Relaxed structures: Al0.6875Ga0.3125Sb/In0.5Ga0.5As on In0.75Al0.25As(001)

Each layer is strained to the substrate's lattice, and an alloy is one quasirandom cell.

Bulk Al0.6875Ga0.3125Sb, strained in its (001) plane (11 Al, 5 Ga and 16 Sb atoms), relaxed in r2SCAN+rVV10:
32
Lattice="8.4584 0 0 0 8.4584 0 0 0 12.613" pbc="T T T"
Al 4.233 4.23 0.779
Al 8.455 4.231 0.774
Ga 4.232 8.455 0.774
Al 8.455 8.457 0.772
Sb 2.123 0 2.35
Sb 2.114 4.229 2.357
Sb 6.344 4.231 2.361
Sb 6.335 8.457 2.354
Al 2.12 2.115 3.942
Al 6.339 2.116 3.942
Al 2.12 6.343 3.941
Al 6.338 6.343 3.942
Sb 0 2.113 5.523
Sb 4.229 2.121 5.536
Sb 4.231 6.337 5.533
Sb 8.457 6.346 5.519
Ga 4.232 4.232 7.11
Al 8.457 4.233 7.104
Al 4.231 8.455 7.112
Al 8.456 8.456 7.108
Sb 6.343 0 8.692
Sb 2.124 4.236 8.677
Sb 6.336 4.23 8.686
Sb 2.114 8.451 8.682
Al 2.119 2.113 10.248
Ga 6.338 2.114 10.25
Ga 2.12 6.344 10.246
Ga 6.338 6.345 10.248
Sb 4.236 2.108 11.824
Sb 8.451 2.116 11.81
Sb -0.001 6.343 11.8
Sb 4.229 6.35 11.814

A superlattice of the two layers (18 Al, 24 As, 18 Ga, 12 In and 24 Sb atoms), relaxed in r2SCAN:
96
Lattice="8.4584 0 0 0 8.4584 0 0 0 36.1625" pbc="T T T"
Al 4.25 4.242 0.817
Al 8.438 4.243 0.778
Ga 4.251 8.439 0.818
Al 8.44 8.442 0.769
Sb 2.11 8.437 2.347
Sb 6.353 0.001 2.388
Sb 6.354 4.227 2.395
Sb 2.105 4.251 2.353
Al 2.117 2.117 3.914
Al 6.343 2.117 3.965
Al 2.116 6.341 3.955
Al 6.343 6.341 3.959
Sb 0.014 2.112 5.523
Sb 4.217 2.122 5.53
Sb 0 6.347 5.532
Sb 4.23 6.339 5.538
Al 0.002 0.001 7.107
Al 4.228 0.001 7.108
Al 0.003 4.23 7.104
Ga 4.23 4.231 7.109
Sb 6.345 0.003 8.684
Sb 2.123 4.236 8.677
Sb 6.338 4.229 8.682
Sb 2.113 8.453 8.679
Al 2.116 2.112 10.244
Ga 6.339 2.114 10.246
Ga 2.118 6.347 10.242
Ga 6.341 6.348 10.244
Sb 4.234 2.102 11.811
Sb 8.452 2.12 11.809
Sb 0.002 6.343 11.804
Sb 4.228 6.356 11.807
Al 0.001 0.003 13.384
Ga 4.23 0.001 13.387
Al 0.001 4.23 13.391
Al 4.229 4.227 13.363
Sb 6.327 4.231 14.948
Sb 2.122 0.014 14.969
Sb 6.338 0.001 14.96
Sb 2.133 4.217 14.957
Al 6.323 2.124 16.536
Al 2.137 6.337 16.526
Al 6.323 6.338 16.53
Al 2.138 2.124 16.576
Sb 8.44 2.184 18.095
Sb 0.001 6.283 18.055
Sb 4.229 6.354 18.133
Sb 4.252 2.105 18.174
Ga 4.243 4.25 19.699
Ga 8.437 4.254 19.698
Ga 4.248 8.437 19.737
In 8.438 8.443 19.779
As 2.113 4.232 21.007
As 2.234 0.003 21.146
As 6.337 4.314 21.084
As 6.222 8.367 21.222
In 2.158 2.163 22.627
In 6.303 2.154 22.627
In 2.15 6.301 22.622
Ga 6.299 6.297 22.585
As 8.339 6.339 23.977
As 0.002 2.11 24.108
As 4.344 6.229 24.102
As 4.232 2.224 24.233
Ga 4.271 4.267 25.603
In 8.418 4.267 25.589
In 4.268 8.418 25.6
In 8.411 8.412 25.594
As 2.219 4.338 26.977
As 6.238 4.23 27.095
As 2.11 8.347 27.091
As 6.341 0.003 27.21
In 2.151 2.15 28.469
Ga 6.304 2.153 28.494
Ga 2.155 6.304 28.457
Ga 6.309 6.309 28.476
As 0.003 6.23 29.745
As 8.353 2.228 29.856
As 4.232 6.339 29.865
As 4.333 2.114 29.976
Ga 8.421 4.27 31.236
In 8.424 8.421 31.216
Ga 4.262 4.265 31.261
Ga 4.268 8.417 31.267
As 2.108 4.234 32.529
As 2.205 8.457 32.601
As 6.344 4.343 32.652
As 6.26 8.345 32.724
In 2.137 2.135 34.109
In 6.325 2.132 34.113
In 2.132 6.326 34.117
Ga 6.322 6.327 34.147
As 0.002 2.115 35.65
As 4.318 6.329 35.614
As 8.366 6.341 35.575
As 4.231 2.123 35.69
